Relaxed structures from a DFT study of the C54 TiSi2(001) / 7.7 F atoms per nm² / bcc Mo(110) junction

They can include metastable forms and reference structures, such as a clean host or a free molecule. Learned potentials proposed many of the starting structures, and made any amorphous part.

One of the parted halves (F4Si36Ti19), relaxed in r2SCAN with the first 24 atoms held:
59
Lattice="8.2254 0 0 0.3277 9.4739 0 0 0 36" pbc="T T F"
Si 0.713 1.214 6.5
Si 3.481 1.155 6.5
Ti 6.21 1.184 6.507
Si 7.676 3.523 6.5
Ti 2.179 3.553 6.507
Si 4.908 3.582 6.5
Si 3.645 5.892 6.5
Ti 6.374 5.921 6.507
Si 0.877 5.951 6.5
Ti 2.343 8.29 6.507
Si 5.072 8.319 6.5
Si 7.84 8.26 6.5
Ti 0 0 8.623
Si 2.729 0.03 8.63
Si 1.466 2.339 8.63
Ti 4.195 2.368 8.623
Si 6.923 2.398 8.63
Ti 0.164 4.737 8.623
Si 5.661 4.707 8.63
Si 2.893 4.767 8.63
Si 1.63 7.076 8.63
Ti 4.359 7.105 8.623
Si 7.087 7.135 8.63
Si 5.824 9.444 8.63
Si 1.72 9.415 10.747
Si 6.841 0.036 10.774
Ti 0.091 2.39 10.77
Si 2.808 2.419 10.791
Si 5.598 2.359 10.77
Si 1.544 4.715 10.846
Ti 4.274 4.727 10.787
Si 7.011 4.761 10.772
Si 2.983 7.109 10.805
Si 5.744 7.061 10.764
Ti 8.47 7.091 10.782
Ti 4.444 9.472 10.77
Ti 2.079 1.134 12.843
Si 4.83 1.221 12.838
Si 5.047 6.037 12.84
Si 7.612 1.198 12.878
Si 7.615 5.851 12.871
Si 3.829 8.213 12.904
Si 0.955 8.308 12.894
Ti 6.476 8.345 12.918
Si 3.441 3.519 12.99
Si 0.757 3.627 12.95
Ti 6.26 3.552 12.98
Ti 2.331 5.972 13.073
Ti 6.21 1.512 14.904
Ti 2.416 8.343 14.894
Si 3.576 1.504 14.956
F 6.234 3.465 14.983
Si 7.931 8.696 15.042
Si 4.977 8.887 15.037
Si 0.604 1.241 15.051
F 2.285 6.406 15.063
Ti 1.984 3.366 15.172
F 8.018 7.761 16.365
F 1.801 4.24 16.716

One of the parted halves (F3Si36Ti19), relaxed in r2SCAN with the first 24 atoms held:
58
Lattice="8.2254 0 0 0.3277 9.4739 0 0 0 36" pbc="T T F"
Si 0.713 1.214 6.5
Si 3.481 1.155 6.5
Ti 6.21 1.184 6.507
Si 7.676 3.523 6.5
Ti 2.179 3.553 6.507
Si 4.908 3.582 6.5
Si 3.645 5.892 6.5
Ti 6.374 5.921 6.507
Si 0.877 5.951 6.5
Ti 2.343 8.29 6.507
Si 5.072 8.319 6.5
Si 7.84 8.26 6.5
Ti 0 0 8.623
Si 2.729 0.03 8.63
Si 1.466 2.339 8.63
Ti 4.195 2.368 8.623
Si 6.923 2.398 8.63
Ti 0.164 4.737 8.623
Si 5.661 4.707 8.63
Si 2.893 4.767 8.63
Si 1.63 7.076 8.63
Ti 4.359 7.105 8.623
Si 7.087 7.135 8.63
Si 5.824 9.444 8.63
Si 6.834 0.016 10.792
Ti 0.09 2.385 10.773
Si 2.803 2.412 10.802
Si 5.605 2.36 10.783
Si 1.541 4.695 10.791
Ti 4.279 4.74 10.777
Si 7.003 4.767 10.783
Ti 0.245 7.076 10.755
Si 2.986 7.108 10.774
Si 5.754 7.083 10.785
Si 1.713 9.422 10.76
Ti 4.435 9.47 10.791
Si 5.072 6.028 12.85
Si 1.016 8.225 12.834
Ti 2.088 1.112 12.894
Si 4.816 1.233 12.861
Si 7.597 1.224 12.879
Si 3.494 3.523 12.942
Si 0.76 3.612 12.94
Ti 2.299 5.898 12.945
Si 7.653 5.865 12.867
Si 3.795 8.171 12.901
Ti 6.257 3.554 13.04
Ti 6.471 8.382 13.007
Ti 6.189 1.413 14.947
Si 3.548 1.754 14.916
Ti 2.388 7.972 14.919
Si 8.309 8.998 14.908
Si 0.592 1.778 14.974
F 6.186 3.414 15.029
F 2.26 6.02 15.04
Ti 2.107 3.743 15.126
Si 4.726 9.009 15.067
F 2.061 4.217 16.869

One of the parted halves (F3Mo58Si6Ti2), relaxed in r2SCAN with the first 22 atoms held:
69
Lattice="8.2254 0 0 0.3277 9.4739 0 0 0 36" pbc="T T F"
Mo 6.764 0.816 26.21
Mo 1.56 1.678 26.21
Mo 4.581 2.539 26.21
Mo 7.601 3.4 26.21
Mo 2.397 4.262 26.21
Mo 5.418 5.123 26.21
Mo 0.213 5.984 26.21
Mo 3.234 6.845 26.21
Mo 6.255 7.707 26.21
Mo 1.05 8.568 26.21
Mo 4.071 9.429 26.21
Mo 5.254 0.386 28.426
Mo 0.049 1.247 28.426
Mo 3.07 2.108 28.426
Mo 6.091 2.97 28.426
Mo 0.886 3.831 28.426
Mo 3.907 4.692 28.426
Mo 6.928 5.553 28.426
Mo 1.724 6.415 28.426
Mo 4.744 7.276 28.426
Mo 7.765 8.137 28.426
Mo 2.561 8.998 28.426
F 4.117 1.303 15.773
F 0.476 7.369 15.754
F 8.095 4.609 15.855
Ti 7.681 3.305 17.233
Ti 0.434 6.047 17.199
Mo 4.501 2.589 17.429
Mo 0.866 8.728 17.428
Mo 4.119 9.445 17.399
Si 6.276 8.036 17.537
Si 6.657 0.945 17.585
Si 1.589 1.594 17.602
Si 2.428 4.175 17.599
Si 2.992 7.217 17.554
Si 5.546 4.811 17.65
Mo 6.088 2.935 19.536
Mo 6.985 5.558 19.511
Mo 1.732 6.396 19.547
Mo 4.741 7.249 19.49
Mo 2.534 9.039 19.498
Mo 5.2 0.345 19.57
Mo 8.246 1.272 19.632
Mo 3.084 2.142 19.58
Mo 0.88 3.807 19.563
Mo 3.929 4.695 19.622
Mo 7.783 8.166 19.557
Mo 3.226 6.863 21.743
Mo 6.761 0.814 21.798
Mo 1.57 1.661 21.798
Mo 4.594 2.533 21.785
Mo 7.595 3.421 21.793
Mo 2.397 4.263 21.784
Mo 5.437 5.114 21.762
Mo 0.217 5.991 21.757
Mo 6.24 7.695 21.772
Mo 1.052 8.548 21.791
Mo 4.061 9.428 21.784
Mo 5.246 0.384 23.993
Mo 0.044 1.247 23.987
Mo 3.069 2.109 23.998
Mo 6.09 2.974 23.994
Mo 0.878 3.834 23.985
Mo 3.905 4.696 23.981
Mo 6.929 5.558 23.992
Mo 1.727 6.411 23.99
Mo 4.753 7.272 23.974
Mo 7.773 8.132 23.989
Mo 2.561 8.991 23.995

One of the parted halves (F4Si35Ti18), relaxed in r2SCAN with the first 24 atoms held:
57
Lattice="8.2254 0 0 0.3277 9.4739 0 0 0 36" pbc="T T F"
Si 0.713 1.214 6.5
Si 3.481 1.155 6.5
Ti 6.21 1.184 6.507
Si 7.676 3.523 6.5
Ti 2.179 3.553 6.507
Si 4.908 3.582 6.5
Si 3.645 5.892 6.5
Ti 6.374 5.921 6.507
Si 0.877 5.951 6.5
Ti 2.343 8.29 6.507
Si 5.072 8.319 6.5
Si 7.84 8.26 6.5
Ti 0 0 8.623
Si 2.729 0.03 8.63
Si 1.466 2.339 8.63
Ti 4.195 2.368 8.623
Si 6.923 2.398 8.63
Ti 0.164 4.737 8.623
Si 5.661 4.707 8.63
Si 2.893 4.767 8.63
Si 1.63 7.076 8.63
Ti 4.359 7.105 8.623
Si 7.087 7.135 8.63
Si 5.824 9.444 8.63
Ti 4.111 0.005 10.795
Si 6.851 0.043 10.833
Si 2.78 2.359 10.758
Si 5.575 2.357 10.77
Ti 8.297 2.393 10.758
Si 1.532 4.697 10.802
Ti 4.279 4.746 10.793
Si 7.008 4.783 10.778
Ti 0.263 7.092 10.788
Si 2.97 7.128 10.778
Si 5.779 7.131 10.77
Si 1.714 9.453 10.791
Si 3.415 3.417 12.799
Si 5.17 6.059 12.808
Si 4.756 1.306 12.907
Si 7.52 1.352 12.887
Si 0.772 3.62 12.897
Si 1.08 8.208 12.874
Si 3.814 8.182 12.913
Ti 2.089 1.12 12.997
Ti 6.205 3.579 13.009
Ti 2.301 5.912 13.035
Si 7.748 5.896 12.961
Ti 6.481 8.354 13.056
Si 0.115 0.172 14.727
Si 4.073 0.089 14.839
Si 8.132 7.312 14.94
F 5.958 3.401 14.982
F 2.799 6.067 14.968
Ti 6.167 1.468 15.192
Ti 2.403 7.965 15.284
F 6.424 1.464 16.951
F 2.54 7.996 17.047

One of the parted halves (F2Mo58Si7Ti3), relaxed in r2SCAN with the first 22 atoms held:
70
Lattice="8.2254 0 0 0.3277 9.4739 0 0 0 36" pbc="T T F"
Mo 6.764 0.816 26.21
Mo 1.56 1.678 26.21
Mo 4.581 2.539 26.21
Mo 7.601 3.4 26.21
Mo 2.397 4.262 26.21
Mo 5.418 5.123 26.21
Mo 0.213 5.984 26.21
Mo 3.234 6.845 26.21
Mo 6.255 7.707 26.21
Mo 1.05 8.568 26.21
Mo 4.071 9.429 26.21
Mo 5.254 0.386 28.426
Mo 0.049 1.247 28.426
Mo 3.07 2.108 28.426
Mo 6.091 2.97 28.426
Mo 0.886 3.831 28.426
Mo 3.907 4.692 28.426
Mo 6.928 5.553 28.426
Mo 1.724 6.415 28.426
Mo 4.744 7.276 28.426
Mo 7.765 8.137 28.426
Mo 2.561 8.998 28.426
F 2.123 4.388 13.975
Si 2.938 1.471 15.559
Ti 1.844 3.706 15.591
F 8.204 4.522 15.809
Ti 7.547 3.254 17.302
Ti 0.248 6.037 17.338
Si 6.323 1.033 17.442
Mo 4.296 2.693 17.393
Si 2.719 7.343 17.362
Si 6.323 8.059 17.449
Mo 4.081 9.455 17.356
Si 1.588 1.767 17.547
Mo 0.665 8.854 17.459
Si 2.675 4.857 17.611
Si 5.529 4.887 17.664
Mo 0.931 3.813 19.463
Mo 4.726 7.25 19.458
Mo 2.525 9.021 19.491
Mo 5.203 0.344 19.608
Mo 8.232 1.28 19.577
Mo 3.085 2.108 19.607
Mo 6.091 2.933 19.558
Mo 6.971 5.548 19.558
Mo 1.716 6.427 19.56
Mo 7.739 8.159 19.593
Mo 3.962 4.69 19.694
Mo 3.237 6.861 21.749
Mo 6.746 0.81 21.789
Mo 1.543 1.66 21.775
Mo 4.592 2.534 21.804
Mo 7.608 3.41 21.759
Mo 2.388 4.256 21.78
Mo 5.456 5.112 21.796
Mo 0.23 5.989 21.757
Mo 6.228 7.689 21.78
Mo 1.048 8.56 21.79
Mo 4.05 9.421 21.775
Mo 5.248 0.381 23.994
Mo 0.044 1.253 23.982
Mo 3.072 2.106 23.993
Mo 6.095 2.967 23.995
Mo 0.885 3.833 23.985
Mo 3.905 4.697 23.988
Mo 6.933 5.551 23.995
Mo 1.727 6.412 23.99
Mo 4.745 7.276 23.975
Mo 7.768 8.133 23.989
Mo 2.558 8.996 23.992

One of the parted halves (F3Si35Ti18), relaxed in r2SCAN with the first 24 atoms held:
56
Lattice="8.2254 0 0 0.3277 9.4739 0 0 0 36" pbc="T T F"
Si 0.713 1.214 6.5
Si 3.481 1.155 6.5
Ti 6.21 1.184 6.507
Si 7.676 3.523 6.5
Ti 2.179 3.553 6.507
Si 4.908 3.582 6.5
Si 3.645 5.892 6.5
Ti 6.374 5.921 6.507
Si 0.877 5.951 6.5
Ti 2.343 8.29 6.507
Si 5.072 8.319 6.5
Si 7.84 8.26 6.5
Ti 0 0 8.623
Si 2.729 0.03 8.63
Si 1.466 2.339 8.63
Ti 4.195 2.368 8.623
Si 6.923 2.398 8.63
Ti 0.164 4.737 8.623
Si 5.661 4.707 8.63
Si 2.893 4.767 8.63
Si 1.63 7.076 8.63
Ti 4.359 7.105 8.623
Si 7.087 7.135 8.63
Si 5.824 9.444 8.63
Ti 4.107 0.003 10.789
Si 6.842 0.025 10.808
Si 2.781 2.371 10.769
Si 5.571 2.355 10.778
Ti 8.302 2.4 10.757
Si 1.538 4.711 10.788
Ti 4.277 4.747 10.789
Si 7.009 4.784 10.778
Ti 0.266 7.095 10.79
Si 2.971 7.132 10.78
Si 5.777 7.123 10.777
Si 1.722 9.449 10.79
Si 7.529 1.275 12.841
Si 3.425 3.428 12.82
Si 5.15 6.051 12.816
Si 4.725 1.296 12.909
Si 0.812 3.653 12.866
Si 1.072 8.221 12.886
Si 3.805 8.192 12.922
Ti 2.075 1.135 13.007
Ti 6.229 3.573 12.978
Ti 2.306 5.916 13.038
Si 7.74 5.898 12.964
Ti 6.473 8.369 13.048
Si 0.102 0.168 14.791
Si 4.044 0.061 14.873
Ti 6.151 1.458 14.907
Si 8.11 7.315 14.947
F 6.167 3.374 15.031
F 2.782 6.058 14.974
Ti 2.389 7.963 15.306
F 2.508 7.946 17.081

One of the parted halves (F3Mo58Si7Ti3), relaxed in r2SCAN with the first 22 atoms held:
71
Lattice="8.2254 0 0 0.3277 9.4739 0 0 0 36" pbc="T T F"
Mo 6.764 0.816 26.21
Mo 1.56 1.678 26.21
Mo 4.581 2.539 26.21
Mo 7.601 3.4 26.21
Mo 2.397 4.262 26.21
Mo 5.418 5.123 26.21
Mo 0.213 5.984 26.21
Mo 3.234 6.845 26.21
Mo 6.255 7.707 26.21
Mo 1.05 8.568 26.21
Mo 4.071 9.429 26.21
Mo 5.254 0.386 28.426
Mo 0.049 1.247 28.426
Mo 3.07 2.108 28.426
Mo 6.091 2.97 28.426
Mo 0.886 3.831 28.426
Mo 3.907 4.692 28.426
Mo 6.928 5.553 28.426
Mo 1.724 6.415 28.426
Mo 4.744 7.276 28.426
Mo 7.765 8.137 28.426
Mo 2.561 8.998 28.426
F 2.298 4.434 14.08
F 8.19 2.633 15.41
Ti 1.68 3.612 15.51
Si 2.939 1.447 15.605
F 8.156 4.924 15.793
Ti 7.378 3.333 17.121
Mo 4.364 2.662 17.413
Ti 0.29 6.086 17.352
Si 2.791 7.272 17.399
Mo 4.133 9.411 17.382
Si 6.392 0.999 17.493
Si 6.357 8.019 17.473
Mo 0.717 8.776 17.475
Si 1.685 1.641 17.639
Si 2.609 4.724 17.59
Si 5.461 4.943 17.664
Mo 0.904 3.808 19.438
Mo 6.086 2.95 19.526
Mo 6.963 5.558 19.54
Mo 4.732 7.24 19.473
Mo 2.535 9.013 19.491
Mo 5.213 0.336 19.616
Mo 8.222 1.296 19.562
Mo 3.099 2.111 19.634
Mo 1.732 6.407 19.576
Mo 7.755 8.161 19.603
Mo 3.937 4.675 19.683
Mo 7.604 3.414 21.75
Mo 6.749 0.818 21.783
Mo 1.539 1.662 21.772
Mo 4.597 2.531 21.806
Mo 2.383 4.25 21.782
Mo 5.452 5.108 21.79
Mo 0.228 5.984 21.753
Mo 3.237 6.856 21.75
Mo 6.233 7.689 21.788
Mo 1.053 8.559 21.795
Mo 4.052 9.421 21.785
Mo 5.248 0.381 23.996
Mo 0.043 1.254 23.981
Mo 3.071 2.106 23.995
Mo 6.095 2.969 23.993
Mo 0.882 3.831 23.982
Mo 3.904 4.696 23.988
Mo 6.934 5.55 23.994
Mo 1.726 6.41 23.991
Mo 4.746 7.274 23.977
Mo 7.769 8.133 23.988
Mo 2.558 8.996 23.993

One of the parted halves (F4Si36Ti19), relaxed in r2SCAN with the first 24 atoms held:
59
Lattice="8.2254 0 0 0.3277 9.4739 0 0 0 36" pbc="T T F"
Si 0.713 1.214 6.5
Si 3.481 1.155 6.5
Ti 6.21 1.184 6.507
Si 7.676 3.523 6.5
Ti 2.179 3.553 6.507
Si 4.908 3.582 6.5
Si 3.645 5.892 6.5
Ti 6.374 5.921 6.507
Si 0.877 5.951 6.5
Ti 2.343 8.29 6.507
Si 5.072 8.319 6.5
Si 7.84 8.26 6.5
Ti 0 0 8.623
Si 2.729 0.03 8.63
Si 1.466 2.339 8.63
Ti 4.195 2.368 8.623
Si 6.923 2.398 8.63
Ti 0.164 4.737 8.623
Si 5.661 4.707 8.63
Si 2.893 4.767 8.63
Si 1.63 7.076 8.63
Ti 4.359 7.105 8.623
Si 7.087 7.135 8.63
Si 5.824 9.444 8.63
Ti 4.275 4.744 10.748
Si 1.713 9.428 10.74
Ti 4.113 0.004 10.795
Si 6.839 0.034 10.788
Si 5.599 2.345 10.798
Ti 0.097 2.389 10.791
Si 2.813 2.436 10.771
Si 1.536 4.71 10.83
Si 7 4.755 10.787
Si 2.986 7.105 10.788
Si 5.744 7.066 10.784
Ti 8.46 7.075 10.763
Ti 2.071 1.152 12.811
Si 5.034 5.994 12.842
Si 1.028 8.25 12.818
Si 7.601 1.197 12.903
Si 4.737 1.269 12.931
Si 3.525 3.532 12.91
Si 7.619 5.853 12.879
Si 3.813 8.205 12.921
Ti 6.47 8.353 12.939
Ti 6.241 3.529 13.033
Si 0.783 3.644 12.976
Ti 2.329 5.942 13.028
Ti 6.18 1.396 14.947
Ti 2.399 8.2 14.926
Si 8.16 8.813 14.882
Si 0.691 1.462 15.024
F 6.181 3.358 15.04
F 2.25 6.195 15.03
Si 4.967 8.82 15.033
Si 3.321 1.241 15.123
Ti 2.173 3.476 15.157
F 4.359 7.645 16.073
F 2.073 4.162 16.807

One of the parted halves (F2Mo58Si6Ti2), relaxed in r2SCAN with the first 22 atoms held:
68
Lattice="8.2254 0 0 0.3277 9.4739 0 0 0 36" pbc="T T F"
Mo 6.764 0.816 26.21
Mo 1.56 1.678 26.21
Mo 4.581 2.539 26.21
Mo 7.601 3.4 26.21
Mo 2.397 4.262 26.21
Mo 5.418 5.123 26.21
Mo 0.213 5.984 26.21
Mo 3.234 6.845 26.21
Mo 6.255 7.707 26.21
Mo 1.05 8.568 26.21
Mo 4.071 9.429 26.21
Mo 5.254 0.386 28.426
Mo 0.049 1.247 28.426
Mo 3.07 2.108 28.426
Mo 6.091 2.97 28.426
Mo 0.886 3.831 28.426
Mo 3.907 4.692 28.426
Mo 6.928 5.553 28.426
Mo 1.724 6.415 28.426
Mo 4.744 7.276 28.426
Mo 7.765 8.137 28.426
Mo 2.561 8.998 28.426
F 0.42 7.393 15.748
F 8.064 4.619 15.849
Ti 7.692 3.304 17.231
Ti 0.432 6.061 17.185
Si 6.473 1.018 17.449
Mo 0.864 8.747 17.442
Si 1.715 1.618 17.516
Mo 4.413 2.639 17.486
Si 2.959 7.195 17.535
Mo 4.133 9.441 17.456
Si 2.414 4.299 17.591
Si 6.302 8.074 17.561
Si 5.533 4.855 17.654
Mo 6.08 2.93 19.517
Mo 0.873 3.8 19.549
Mo 6.979 5.553 19.518
Mo 4.752 7.23 19.484
Mo 2.546 9.047 19.495
Mo 5.221 0.34 19.59
Mo 8.245 1.272 19.566
Mo 3.066 2.148 19.619
Mo 3.917 4.701 19.639
Mo 1.736 6.398 19.563
Mo 7.801 8.163 19.566
Mo 3.231 6.863 21.748
Mo 6.768 0.818 21.783
Mo 1.557 1.66 21.788
Mo 4.594 2.536 21.794
Mo 7.594 3.417 21.784
Mo 2.394 4.263 21.793
Mo 5.439 5.113 21.769
Mo 0.22 5.99 21.755
Mo 6.242 7.694 21.772
Mo 1.057 8.552 21.79
Mo 4.065 9.425 21.786
Mo 5.249 0.383 23.994
Mo 0.044 1.248 23.983
Mo 3.069 2.106 23.998
Mo 6.091 2.971 23.993
Mo 0.877 3.833 23.986
Mo 3.905 4.696 23.983
Mo 6.931 5.557 23.992
Mo 1.726 6.413 23.993
Mo 4.754 7.272 23.975
Mo 7.773 8.134 23.987
Mo 2.561 8.995 23.996

One of the parted halves (F4Si42Ti21), relaxed in r2SCAN with the first 24 atoms held:
67
Lattice="8.2254 0 0 0.3277 9.4739 0 0 0 36" pbc="T T F"
Si 0.713 1.214 6.5
Si 3.481 1.155 6.5
Ti 6.21 1.184 6.507
Si 7.676 3.523 6.5
Ti 2.179 3.553 6.507
Si 4.908 3.582 6.5
Si 3.645 5.892 6.5
Ti 6.374 5.921 6.507
Si 0.877 5.951 6.5
Ti 2.343 8.29 6.507
Si 5.072 8.319 6.5
Si 7.84 8.26 6.5
Ti 0 0 8.623
Si 2.729 0.03 8.63
Si 1.466 2.339 8.63
Ti 4.195 2.368 8.623
Si 6.923 2.398 8.63
Ti 0.164 4.737 8.623
Si 5.661 4.707 8.63
Si 2.893 4.767 8.63
Si 1.63 7.076 8.63
Ti 4.359 7.105 8.623
Si 7.087 7.135 8.63
Si 5.824 9.444 8.63
Ti 4.119 0 10.781
Si 6.837 0.036 10.756
Si 5.582 2.341 10.788
Si 2.802 2.389 10.771
Ti 8.305 2.37 10.79
Si 1.541 4.702 10.755
Ti 4.275 4.747 10.777
Si 6.992 4.784 10.788
Ti 0.245 7.109 10.78
Si 5.741 7.053 10.775
Si 2.985 7.157 10.759
Si 1.727 9.446 10.774
Ti 2.255 5.934 12.849
Si 7.544 1.132 12.899
Ti 2.107 1.183 12.93
Si 4.855 1.211 12.914
Si 3.523 3.541 12.88
Si 0.793 3.593 12.917
Ti 6.276 3.564 12.941
Si 7.758 5.89 12.936
Si 4.979 5.952 12.941
Si 0.968 8.335 12.905
Si 3.741 8.254 12.924
Ti 6.461 8.284 12.89
Si 0.606 1.377 14.918
Si 4.725 3.557 14.932
Si 7.778 3.724 15.042
Si 3.594 5.936 15.033
Si 7.885 8.075 15.004
Si 5.048 8.384 15.018
Si 3.575 1.19 15.089
Ti 2.168 3.534 15.106
Si 0.945 5.928 15.068
Ti 2.346 8.383 15.091
Ti 6.233 1.196 15.172
Ti 6.329 5.935 15.279
Si 0.512 9.357 16.784
Si 2.162 1.184 16.993
F 6.191 1.949 17.097
F 6.279 5.829 17.064
Ti 8.05 2.481 17.179
F 2.952 0.889 18.36
F 0.382 3.654 18.395

One of the parted halves (F2Mo58), relaxed in r2SCAN with the first 22 atoms held:
60
Lattice="8.2254 0 0 0.3277 9.4739 0 0 0 36" pbc="T T F"
Mo 6.764 0.816 26.21
Mo 1.56 1.678 26.21
Mo 4.581 2.539 26.21
Mo 7.601 3.4 26.21
Mo 2.397 4.262 26.21
Mo 5.418 5.123 26.21
Mo 0.213 5.984 26.21
Mo 3.234 6.845 26.21
Mo 6.255 7.707 26.21
Mo 1.05 8.568 26.21
Mo 4.071 9.429 26.21
Mo 5.254 0.386 28.426
Mo 0.049 1.247 28.426
Mo 3.07 2.108 28.426
Mo 6.091 2.97 28.426
Mo 0.886 3.831 28.426
Mo 3.907 4.692 28.426
Mo 6.928 5.553 28.426
Mo 1.724 6.415 28.426
Mo 4.744 7.276 28.426
Mo 7.765 8.137 28.426
Mo 2.561 8.998 28.426
F 4.441 8.391 16.073
Mo 3.763 0.061 17.536
Mo 1.715 1.847 17.709
Mo 4.388 2.472 17.651
F 8.235 6.728 18.156
Mo 5.297 0.364 19.561
Mo 0.072 1.205 19.626
Mo 6.091 2.966 19.616
Mo 0.864 3.741 19.587
Mo 3.844 4.753 19.6
Mo 6.907 5.494 19.582
Mo 1.742 6.343 19.55
Mo 4.713 7.261 19.608
Mo 7.746 8.201 19.621
Mo 2.614 9.007 19.555
Mo 3.086 2.134 19.66
Mo 5.434 5.118 21.743
Mo 0.218 5.97 21.721
Mo 3.233 6.841 21.743
Mo 6.252 7.695 21.727
Mo 6.754 0.824 21.82
Mo 1.538 1.663 21.818
Mo 4.61 2.537 21.82
Mo 7.615 3.405 21.783
Mo 2.416 4.27 21.774
Mo 1.024 8.54 21.754
Mo 4.064 9.422 21.786
Mo 5.271 0.374 23.996
Mo 0.051 1.238 23.986
Mo 3.067 2.109 24.013
Mo 6.081 2.984 24
Mo 0.869 3.838 23.985
Mo 3.898 4.706 23.989
Mo 6.923 5.559 23.982
Mo 1.722 6.413 23.989
Mo 4.746 7.273 23.989
Mo 7.779 8.118 23.977
Mo 2.569 8.985 23.999

One of the parted halves (F5Si42Ti21), relaxed in r2SCAN with the first 24 atoms held:
68
Lattice="8.2254 0 0 0.3277 9.4739 0 0 0 36" pbc="T T F"
Si 0.713 1.214 6.5
Si 3.481 1.155 6.5
Ti 6.21 1.184 6.507
Si 7.676 3.523 6.5
Ti 2.179 3.553 6.507
Si 4.908 3.582 6.5
Si 3.645 5.892 6.5
Ti 6.374 5.921 6.507
Si 0.877 5.951 6.5
Ti 2.343 8.29 6.507
Si 5.072 8.319 6.5
Si 7.84 8.26 6.5
Ti 0 0 8.623
Si 2.729 0.03 8.63
Si 1.466 2.339 8.63
Ti 4.195 2.368 8.623
Si 6.923 2.398 8.63
Ti 0.164 4.737 8.623
Si 5.661 4.707 8.63
Si 2.893 4.767 8.63
Si 1.63 7.076 8.63
Ti 4.359 7.105 8.623
Si 7.087 7.135 8.63
Si 5.824 9.444 8.63
Ti 4.113 0 10.787
Si 6.846 0.052 10.763
Si 5.571 2.325 10.788
Ti 0.086 2.372 10.789
Si 2.799 2.403 10.767
Si 1.557 4.722 10.786
Ti 4.272 4.739 10.777
Si 6.995 4.758 10.768
Ti 0.249 7.119 10.771
Si 5.738 7.062 10.758
Si 2.978 7.155 10.789
Si 1.725 9.439 10.769
Si 7.563 1.138 12.911
Ti 2.113 1.174 12.909
Si 4.84 1.22 12.927
Si 3.526 3.52 12.902
Ti 6.253 3.549 12.939
Si 0.812 3.586 12.925
Ti 2.279 5.932 12.949
Si 7.7 5.902 12.851
Si 5.017 5.953 12.894
Si 0.965 8.325 12.913
Ti 6.451 8.301 12.865
Si 3.754 8.25 12.952
Si 0.702 5.879 14.895
Si 0.745 1.296 15.003
Si 7.708 3.605 14.975
Si 4.691 3.66 14.987
Si 7.829 8.128 14.989
Si 5.086 8.359 15.02
Si 3.548 1.173 15.093
Si 3.743 6.041 15.105
Ti 2.312 8.326 15.139
Ti 6.252 1.218 15.199
Ti 2.11 3.542 15.216
Ti 6.349 5.905 15.265
F 3.003 6.664 16.531
Si 0.385 9.314 16.812
Si 2.138 0.902 17.053
F 6.299 2.05 17.05
F 1.507 3.834 17.105
F 6.363 5.827 17.054
Ti 8.255 2.481 17.293
F 8.009 2.869 19.002

One of the parted halves (FMo58), relaxed in r2SCAN with the first 22 atoms held:
59
Lattice="8.2254 0 0 0.3277 9.4739 0 0 0 36" pbc="T T F"
Mo 6.764 0.816 26.21
Mo 1.56 1.678 26.21
Mo 4.581 2.539 26.21
Mo 7.601 3.4 26.21
Mo 2.397 4.262 26.21
Mo 5.418 5.123 26.21
Mo 0.213 5.984 26.21
Mo 3.234 6.845 26.21
Mo 6.255 7.707 26.21
Mo 1.05 8.568 26.21
Mo 4.071 9.429 26.21
Mo 5.254 0.386 28.426
Mo 0.049 1.247 28.426
Mo 3.07 2.108 28.426
Mo 6.091 2.97 28.426
Mo 0.886 3.831 28.426
Mo 3.907 4.692 28.426
Mo 6.928 5.553 28.426
Mo 1.724 6.415 28.426
Mo 4.744 7.276 28.426
Mo 7.765 8.137 28.426
Mo 2.561 8.998 28.426
Mo 3.8 0.112 17.604
Mo 4.411 2.41 17.639
Mo 1.651 1.869 17.736
F 8.254 6.732 18.148
Mo 1.754 6.351 19.542
Mo 5.309 0.354 19.555
Mo 0.065 1.206 19.633
Mo 6.092 2.966 19.62
Mo 0.875 3.737 19.566
Mo 3.84 4.756 19.587
Mo 6.906 5.5 19.582
Mo 4.708 7.248 19.598
Mo 7.744 8.2 19.619
Mo 2.625 9.013 19.56
Mo 3.079 2.131 19.657
Mo 5.43 5.122 21.739
Mo 0.217 5.967 21.72
Mo 3.232 6.838 21.747
Mo 6.257 7.697 21.733
Mo 6.756 0.825 21.826
Mo 1.538 1.67 21.821
Mo 4.607 2.54 21.818
Mo 7.61 3.405 21.782
Mo 2.415 4.273 21.769
Mo 1.031 8.536 21.751
Mo 4.069 9.417 21.787
Mo 5.271 0.375 23.999
Mo 0.051 1.237 23.986
Mo 3.066 2.11 24.011
Mo 6.08 2.986 23.998
Mo 0.87 3.839 23.987
Mo 3.899 4.705 23.989
Mo 6.924 5.558 23.981
Mo 1.722 6.412 23.988
Mo 4.746 7.273 23.99
Mo 7.779 8.118 23.977
Mo 2.57 8.986 24
